Relaxed structures from a DFT study of these cases, among others:
- a bilayer of MoSSe (S-Mo-Se from the bottom) in AbA BcB stacking; sites lettered from the bottom, anions in capitals
- a bilayer of MoSSe (S-Mo-Se from the bottom) in AbA CaC stacking; sites lettered from the bottom, anions in capitals
- a bilayer of MoSSe (S-Mo-Se from the bottom) midway between AbA BcB and AbA CaC stacking; sites lettered from the bottom, anions in capitals
- a bilayer of MoSSe (S-Mo-Se from the bottom) in AbA AbA stacking; sites lettered from the bottom, anions in capitals
- a bilayer of MoSSe (S-Mo-Se from the bottom) sliding from AbA BcB to AbA CaC stacking; sites lettered from the bottom, anions in capitals
- a bilayer of MoSSe (S-Mo-Se from the bottom) with its upper layer shifted 1/6 of the cell's long diagonal from AbA AbA stacking; sites lettered from the bottom, anions in capitals
- a bilayer of MoSSe (S-Mo-Se from the bottom) with its upper layer shifted 5/12 of the cell's long diagonal from AbA AbA stacking; sites lettered from the bottom, anions in capitals
- a bilayer of MoSSe (S-Mo-Se from the bottom) with its upper layer shifted 7/12 of the cell's long diagonal from AbA AbA stacking; sites lettered from the bottom, anions in capitals

They can include metastable forms, forms that only their symmetry keeps from distorting, and reference structures, such as a clean host or a free molecule. Many lattices were held, and may come from another functional.

A free-standing sheet (2 Mo, 2 S and 2 Se atoms), relaxed in r2SCAN+rVV10:
6
Lattice="2.802 -1.6178 0 2.802 1.6178 0 0 0 24" pbc="T T F"
S 0 0 6.886
Mo 1.868 0 8.412
Se 0 0 10.107
S 0 0 13.893
Mo 1.868 0 15.419
Se 0 0 17.114

A free-standing sheet (2 Mo, 2 S and 2 Se atoms), relaxed in r2SCAN+rVV10 with the layers' lateral shift held:
6
Lattice="2.802 -1.6178 0 2.802 1.6178 0 0 0 24" pbc="T T F"
S 0.003 0 7.016
Mo 1.868 0 8.542
Se 5.601 0 10.237
S 0.937 0 13.764
Mo 2.802 0 15.289
Se 0.931 0 16.984

A free-standing sheet (2 Mo, 2 S and 2 Se atoms), relaxed in r2SCAN+rVV10:
6
Lattice="2.802 -1.6178 0 2.802 1.6178 0 0 0 24" pbc="T T F"
S 0 0 7.2
Mo 1.868 0 8.725
Se 0 0 10.42
S 1.868 0 13.58
Mo 3.736 0 15.106
Se 1.868 0 16.8

A free-standing sheet (2 Mo, 2 S and 2 Se atoms), relaxed in r2SCAN+rVV10 with the layers' lateral shift held:
6
Lattice="2.802 -1.6178 0 2.802 1.6178 0 0 0 24" pbc="T T F"
S 5.603 0 7.164
Mo 1.868 0 8.69
Se 0.002 0 10.385
S 2.334 0 13.615
Mo 4.203 0 15.141
Se 2.336 0 16.836

A free-standing sheet (2 Mo, 2 S and 2 Se atoms), relaxed in r2SCAN+rVV10 with the layers' lateral shift held:
6
Lattice="2.802 -1.6178 0 2.802 1.6178 0 0 0 24" pbc="T T F"
S 0 0 7.135
Mo 1.868 0 8.66
Se 0 0 10.355
S 2.802 0 13.645
Mo 4.67 0 15.171
Se 2.802 0 16.865

A free-standing sheet (2 Mo, 2 S and 2 Se atoms), relaxed in r2SCAN+rVV10 with the layers' lateral shift held:
6
Lattice="2.802 -1.6178 0 2.802 1.6178 0 0 0 24" pbc="T T F"
S 0.001 0 7.152
Mo 1.868 0 8.678
Se 5.603 0 10.372
S 3.27 0 13.628
Mo 5.137 0 15.154
Se 3.268 0 16.848

A free-standing sheet (2 Mo, 2 S and 2 Se atoms), relaxed in r2SCAN+rVV10:
6
Lattice="2.802 -1.6178 0 2.802 1.6178 0 0 0 24" pbc="T T F"
S 0 0 7.178
Mo 1.868 0 8.704
Se 0 0 10.399
S 3.736 0 13.601
Mo 0 0 15.128
Se 3.736 0 16.821

A free-standing sheet (2 Mo, 2 S and 2 Se atoms), relaxed in r2SCAN+rVV10 with the layers' lateral shift held:
6
Lattice="2.802 -1.6178 0 2.802 1.6178 0 0 0 24" pbc="T T F"
S 5.602 0 7.014
Mo 1.868 0 8.539
Se 0.003 0 10.234
S 4.667 0 13.766
Mo 0.934 0 15.292
Se 4.673 0 16.986

A free-standing sheet (2 Mo, 2 S and 2 Se atoms), relaxed in rev-vdW-DF2:
6
Lattice="2.7953 -1.6139 0 2.7953 1.6139 0 0 0 24" pbc="T T F"
S 0 0 6.898
Mo 1.864 0 8.435
Se 0 0 10.15
S 0 0 13.851
Mo 1.864 0 15.389
Se 0 0 17.102

A free-standing sheet (2 Mo, 2 S and 2 Se atoms), relaxed in rev-vdW-DF2 with the layers' lateral shift held:
6
Lattice="2.7953 -1.6139 0 2.7953 1.6139 0 0 0 24" pbc="T T F"
S 0.003 0 7.023
Mo 1.864 0 8.56
Se 5.587 0 10.275
S 0.935 0 13.726
Mo 2.795 0 15.264
Se 0.929 0 16.977

A free-standing sheet (2 Mo, 2 S and 2 Se atoms), relaxed in rev-vdW-DF2:
6
Lattice="2.7953 -1.6139 0 2.7953 1.6139 0 0 0 24" pbc="T T F"
S 0 0 7.219
Mo 1.864 0 8.756
Se 0 0 10.47
S 1.864 0 13.53
Mo 3.727 0 15.068
Se 1.864 0 16.781

A free-standing sheet (2 Mo, 2 S and 2 Se atoms), relaxed in rev-vdW-DF2 with the layers' lateral shift held:
6
Lattice="2.7953 -1.6139 0 2.7953 1.6139 0 0 0 24" pbc="T T F"
S 5.589 0 7.182
Mo 1.863 0 8.719
Se 0.002 0 10.433
S 2.328 0 13.567
Mo 4.193 0 15.106
Se 2.331 0 16.818

A free-standing sheet (2 Mo, 2 S and 2 Se atoms), relaxed in rev-vdW-DF2 with the layers' lateral shift held:
6
Lattice="2.7953 -1.6139 0 2.7953 1.6139 0 0 0 24" pbc="T T F"
S 5.59 0 7.147
Mo 1.864 0 8.684
Se 0.001 0 10.399
S 2.796 0 13.602
Mo 4.659 0 15.14
Se 2.795 0 16.853

A free-standing sheet (2 Mo, 2 S and 2 Se atoms), relaxed in rev-vdW-DF2 with the layers' lateral shift held:
6
Lattice="2.7953 -1.6139 0 2.7953 1.6139 0 0 0 24" pbc="T T F"
S 0.001 0 7.164
Mo 1.864 0 8.702
Se 5.589 0 10.415
S 3.263 0 13.584
Mo 5.125 0 15.123
Se 3.26 0 16.836

A free-standing sheet (2 Mo, 2 S and 2 Se atoms), relaxed in rev-vdW-DF2:
6
Lattice="2.7953 -1.6139 0 2.7953 1.6139 0 0 0 24" pbc="T T F"
S 0 0 7.193
Mo 1.864 0 8.73
Se 0 0 10.444
S 3.727 0 13.556
Mo 0 0 15.095
Se 3.727 0 16.807

A free-standing sheet (2 Mo, 2 S and 2 Se atoms), relaxed in rev-vdW-DF2 with the layers' lateral shift held:
6
Lattice="2.7953 -1.6139 0 2.7953 1.6139 0 0 0 24" pbc="T T F"
S 5.588 0 7.019
Mo 1.863 0 8.556
Se 0.003 0 10.27
S 4.656 0 13.73
Mo 0.932 0 15.268
Se 4.662 0 16.981

A free-standing sheet (2 Mo, 2 S and 2 Se atoms), relaxed in optB86b-vdW:
6
Lattice="2.7932 -1.6127 0 2.7932 1.6127 0 0 0 24" pbc="T T F"
S 0 0 6.894
Mo 1.862 0 8.431
Se 0 0 10.146
S 0 0 13.854
Mo 1.862 0 15.393
Se 0 0 17.106

A free-standing sheet (2 Mo, 2 S and 2 Se atoms), relaxed in optB86b-vdW with the layers' lateral shift held:
6
Lattice="2.7932 -1.6127 0 2.7932 1.6127 0 0 0 24" pbc="T T F"
S 0.003 0 7.017
Mo 1.863 0 8.554
Se 5.583 0 10.269
S 0.934 0 13.731
Mo 2.793 0 15.27
Se 0.928 0 16.983

A free-standing sheet (2 Mo, 2 S and 2 Se atoms), relaxed in optB86b-vdW:
6
Lattice="2.7932 -1.6127 0 2.7932 1.6127 0 0 0 24" pbc="T T F"
S 0 0 7.21
Mo 1.862 0 8.747
Se 0 0 10.462
S 1.862 0 13.538
Mo 3.724 0 15.077
Se 1.862 0 16.79

A free-standing sheet (2 Mo, 2 S and 2 Se atoms), relaxed in optB86b-vdW with the layers' lateral shift held:
6
Lattice="2.7932 -1.6127 0 2.7932 1.6127 0 0 0 24" pbc="T T F"
S 5.585 0 7.173
Mo 1.862 0 8.71
Se 0.002 0 10.425
S 2.326 0 13.575
Mo 4.19 0 15.114
Se 2.329 0 16.827

A free-standing sheet (2 Mo, 2 S and 2 Se atoms), relaxed in optB86b-vdW with the layers' lateral shift held:
6
Lattice="2.7932 -1.6127 0 2.7932 1.6127 0 0 0 24" pbc="T T F"
S 5.586 0 7.139
Mo 1.862 0 8.677
Se 0 0 10.391
S 2.793 0 13.609
Mo 4.655 0 15.148
Se 2.793 0 16.861

A free-standing sheet (2 Mo, 2 S and 2 Se atoms), relaxed in optB86b-vdW with the layers' lateral shift held:
6
Lattice="2.7932 -1.6127 0 2.7932 1.6127 0 0 0 24" pbc="T T F"
S 0.001 0 7.156
Mo 1.862 0 8.694
Se 5.585 0 10.408
S 3.26 0 13.592
Mo 5.121 0 15.131
Se 3.257 0 16.844

A free-standing sheet (2 Mo, 2 S and 2 Se atoms), relaxed in optB86b-vdW:
6
Lattice="2.7932 -1.6127 0 2.7932 1.6127 0 0 0 24" pbc="T T F"
S 0 0 7.182
Mo 1.862 0 8.72
Se 0 0 10.434
S 3.724 0 13.566
Mo 0 0 15.106
Se 3.724 0 16.818

A free-standing sheet (2 Mo, 2 S and 2 Se atoms), relaxed in optB86b-vdW with the layers' lateral shift held:
6
Lattice="2.7932 -1.6127 0 2.7932 1.6127 0 0 0 24" pbc="T T F"
S 5.584 0 7.013
Mo 1.862 0 8.55
Se 0.003 0 10.265
S 4.652 0 13.736
Mo 0.931 0 15.274
Se 4.658 0 16.987

A free-standing sheet (2 Mo, 2 S and 2 Se atoms), relaxed in LDA:
6
Lattice="2.7553 -1.5908 0 2.7553 1.5908 0 0 0 24" pbc="T T F"
S 0 0 6.923
Mo 1.837 0 8.445
Se 0 0 10.143
S 0 0 13.857
Mo 1.837 0 15.381
Se 0 0 17.077

A free-standing sheet (2 Mo, 2 S and 2 Se atoms), relaxed in LDA with the layers' lateral shift held:
6
Lattice="2.7553 -1.5908 0 2.7553 1.5908 0 0 0 24" pbc="T T F"
S 0.003 0 7.069
Mo 1.837 0 8.591
Se 5.508 0 10.29
S 0.921 0 13.711
Mo 2.755 0 15.234
Se 0.916 0 16.931

A free-standing sheet (2 Mo, 2 S and 2 Se atoms), relaxed in LDA:
6
Lattice="2.7553 -1.5908 0 2.7553 1.5908 0 0 0 24" pbc="T T F"
S 0 0 7.315
Mo 1.837 0 8.837
Se 0 0 10.536
S 1.837 0 13.464
Mo 3.674 0 14.988
Se 1.837 0 16.685

A free-standing sheet (2 Mo, 2 S and 2 Se atoms), relaxed in LDA with the layers' lateral shift held:
6
Lattice="2.7553 -1.5908 0 2.7553 1.5908 0 0 0 24" pbc="T T F"
S 5.509 0 7.268
Mo 1.837 0 8.79
Se 0.002 0 10.489
S 2.295 0 13.511
Mo 4.133 0 15.036
Se 2.297 0 16.732

A free-standing sheet (2 Mo, 2 S and 2 Se atoms), relaxed in LDA with the layers' lateral shift held:
6
Lattice="2.7553 -1.5908 0 2.7553 1.5908 0 0 0 24" pbc="T T F"
S 5.51 0 7.224
Mo 1.837 0 8.746
Se 0.001 0 10.444
S 2.756 0 13.556
Mo 4.592 0 15.08
Se 2.755 0 16.776

A free-standing sheet (2 Mo, 2 S and 2 Se atoms), relaxed in LDA with the layers' lateral shift held:
6
Lattice="2.7553 -1.5908 0 2.7553 1.5908 0 0 0 24" pbc="T T F"
S 0.001 0 7.245
Mo 1.837 0 8.768
Se 5.51 0 10.466
S 3.216 0 13.534
Mo 5.051 0 15.059
Se 3.213 0 16.755

A free-standing sheet (2 Mo, 2 S and 2 Se atoms), relaxed in LDA:
6
Lattice="2.7553 -1.5908 0 2.7553 1.5908 0 0 0 24" pbc="T T F"
S 0 0 7.279
Mo 1.837 0 8.802
Se 0 0 10.499
S 3.674 0 13.5
Mo 0 0 15.025
Se 3.674 0 16.721

A free-standing sheet (2 Mo, 2 S and 2 Se atoms), relaxed in LDA with the layers' lateral shift held:
6
Lattice="2.7553 -1.5908 0 2.7553 1.5908 0 0 0 24" pbc="T T F"
S 5.508 0 7.063
Mo 1.837 0 8.586
Se 0.002 0 10.284
S 4.59 0 13.716
Mo 0.919 0 15.24
Se 4.595 0 16.937

A free-standing sheet (2 Mo, 2 S and 2 Se atoms), relaxed in r2SCAN+rVV10 with the layers' lateral shift held:
6
Lattice="2.802 -1.6178 0 2.802 1.6178 0 0 0 24" pbc="T T F"
S 2.802 1.615 7.085
Mo 1.868 -0.001 8.61
Se 2.802 -1.614 10.305
S 2.802 0.401 13.695
Mo 4.67 0.405 15.221
Se 2.802 0.408 16.915
